Relaxed surfaces of WBaO4 (I41/a)

Miller indices refer to the conventional cell with roughly a = 5.6 Å, c = 12.7 Å. A slab's termination, or an adsorbate's site, needn't be the most stable one. Unless it was free, the lattice is the bulk crystal's, which may come from another functional.

A (001) slab (4 Ba, 16 O and 4 W atoms), relaxed in r2SCAN+rVV10:
24
Lattice="5.6185 0 0 0 5.6185 0 0 0 27.2288" pbc="T T F"
O 3.613 1.617 8.023
O 2.006 4.001 8.023
Ba 0 0 8.903
W 2.809 2.809 9.046
O 1.516 1.968 9.984
O 4.103 3.651 9.984
O 4.111 0.761 11.012
O 1.508 4.858 11.012
W 2.809 0 11.979
Ba 0 2.809 12.073
O 2.098 1.27 13.002
O 3.52 4.349 13.002
O 4.907 1.27 14.227
O 0.711 4.349 14.227
W 0 0 15.25
Ba 2.809 2.809 15.156
O 1.302 0.761 16.217
O 4.317 4.858 16.217
O 4.325 1.968 17.245
O 1.293 3.651 17.245
W 0 2.809 18.183
Ba 2.809 0 18.325
O 0.803 1.617 19.206
O 4.815 4.001 19.206

A (101) slab (4 Ba, 16 O and 4 W atoms), relaxed in r2SCAN+rVV10:
24
Lattice="5.6185 0 0 -2.8093 6.8873 0 0 0 24.7773" pbc="T T F"
O 3.826 3.693 7.979
Ba -0.067 1.676 8.14
O 2.207 6.052 8.357
O 2.188 0.371 8.834
W 2.752 4.543 9.105
O 1.332 3.481 9.399
O 4.162 1.783 10.322
W 2.82 0.606 10.465
O 3.562 4.885 10.667
O 0.675 6.015 11.217
O 1.489 1.226 11.48
Ba -0.008 3.486 11.836
Ba 2.818 6.284 12.942
O 4.129 1.657 13.298
O 2.134 3.755 13.56
O -0.753 4.886 14.111
W 2.799 2.277 14.312
O 1.456 1.1 14.456
O 1.477 6.29 15.379
W 0.057 5.227 15.673
O 3.43 2.511 15.943
O 0.603 3.718 16.42
Ba 0.067 1.207 16.637
O -1.017 6.077 16.798

A (112) slab (8 Ba, 32 O and 8 W atoms), relaxed in r2SCAN+rVV10:
48
Lattice="7.4382 0 0 0 7.9458 0 0 0 29.3498" pbc="T T F"
O 1.415 5.677 8.008
O 4.779 5.338 8.838
O 6.942 3.447 9.056
O 4.265 2.465 9.38
Ba 1.643 2.139 9.731
W 5.344 3.886 9.668
W 1.618 6.039 9.678
Ba 5.241 7.835 9.664
O 2.661 7.517 9.793
O 0.007 6.505 10.335
O 2.242 4.574 10.54
O 6.827 1.492 11.252
O 5.414 4.269 11.423
O 2.565 1.467 12.142
O 4.771 7.525 12.292
O 2.11 6.564 12.777
W 3.183 0.022 12.985
W 6.883 1.962 12.974
Ba 3.191 4.011 13.016
Ba 6.909 5.943 12.976
O 0.51 3.383 13.143
O 5.277 2.349 13.651
O 0.078 0.57 13.89
O 4.711 5.579 14.622
O 3.275 0.38 14.728
O 0.47 5.389 15.459
O 2.709 3.61 15.699
O 0.038 2.576 16.207
Ba 4.794 1.948 16.334
Ba 1.077 0.016 16.374
W 1.102 3.997 16.376
W 4.802 5.938 16.364
O 5.876 7.341 16.573
O 3.215 6.38 17.058
O 5.421 4.492 17.208
O 2.571 1.69 17.927
O 1.159 4.467 18.098
O 5.744 1.385 18.81
O 0.54 7.4 19.015
Ba 6.343 3.82 19.618
O 5.325 6.388 19.557
W 2.642 2.073 19.682
Ba 2.745 6.07 19.686
W 6.368 7.866 19.672
O 3.721 3.494 19.97
O 1.044 2.512 20.293
O 3.207 0.621 20.512
O 6.571 0.283 21.342

A (213) slab (10 Ba, 40 O and 10 W atoms), relaxed in r2SCAN+rVV10:
60
Lattice="7.4382 0 0 2.122 12.3828 0 0 0 26.4697" pbc="T T F"
O 3.546 2.046 7.529
O 3.59 12.103 7.906
O 8.24 11.282 7.986
O 6.815 1.697 8.308
Ba 5.72 10.758 8.29
W 7.322 0.028 8.635
W 3.715 2.058 9.243
O 3.746 9.465 9.618
O 4.766 3.453 9.732
Ba 7.328 3.807 9.722
O 4.204 0.413 9.808
O 2.114 2.427 9.969
O 6.325 6.353 10.097
O 1.565 7.301 10.088
O 6.85 9.238 10.253
O 2.135 12.238 10.429
Ba 3.708 5.821 10.463
W 7.407 7.621 10.772
W 3.75 9.501 11.378
O 1.447 4.881 11.704
O 4.376 7.906 11.915
O 4.809 10.847 11.89
Ba 7.472 11.471 11.913
O 2.118 9.721 12.081
O 6.944 2.732 12.177
Ba 1.611 0.967 12.281
O 4.282 1.657 12.456
O 4.728 4.566 12.555
O 7.437 7.536 12.558
W 5.367 2.957 12.99
W 1.546 4.781 13.48
O 6.914 0.201 13.911
O 2.185 3.172 13.915
O 2.631 6.081 14.013
Ba 5.303 6.771 14.189
O 7.408 5.006 14.293
O 6.917 10.4 14.389
Ba 1.564 8.65 14.557
O 4.226 9.273 14.579
O 4.659 12.214 14.555
O 5.466 2.857 14.766
W 5.286 10.62 15.091
W 6.944 0.117 15.698
Ba 3.206 1.917 16.006
O 6.9 7.883 16.041
O 2.185 10.883 16.216
O 5.349 0.437 16.382
O 0.588 1.385 16.373
O 4.799 5.311 16.501
Ba 7.023 3.931 16.748
O 2.147 4.285 16.737
O 2.709 7.325 16.662
O 5.289 10.656 16.851
W 3.198 5.68 17.227
W 7.03 7.71 17.834
O 7.536 6.04 18.162
Ba 3.315 9.363 18.18
O 8.233 8.839 18.484
O 5.445 8.018 18.564
O 3.367 5.692 18.941

A (001) slab (6 Ba, 24 O and 6 W atoms), relaxed in r2SCAN+rVV10 with the first 16 atoms held:
36
Lattice="5.6185 0 0 0 5.6185 0 0 0 33.5171" pbc="T T F"
O 2.088 1.293 13.04
O 3.53 4.326 13.04
O 4.897 1.293 14.188
O 0.721 4.326 14.188
W 0 0 15.186
Ba 2.809 2.809 15.186
O 1.293 0.721 16.185
O 4.326 4.897 16.185
O 4.326 2.088 17.332
O 1.293 3.53 17.332
Ba 2.809 0 18.331
W 0 2.809 18.331
O 0.721 1.517 19.329
O 4.897 4.102 19.329
O 3.53 1.517 20.477
O 2.088 4.102 20.477
O 3.607 1.606 8.018
O 2.011 4.012 8.018
Ba 0 0 8.922
W 2.809 2.809 9.033
O 1.511 1.982 9.974
O 4.108 3.636 9.974
O 4.102 0.741 11.052
O 1.517 4.878 11.052
W 2.809 0 12.04
Ba 0 2.809 12.064
Ba 0 0 21.453
W 2.809 2.809 21.477
O 1.517 2.069 22.465
O 4.102 3.55 22.465
O 4.108 0.827 23.543
O 1.511 4.791 23.543
W 2.809 0 24.484
Ba 0 2.809 24.595
O 2.011 1.203 25.499
O 3.607 4.416 25.499
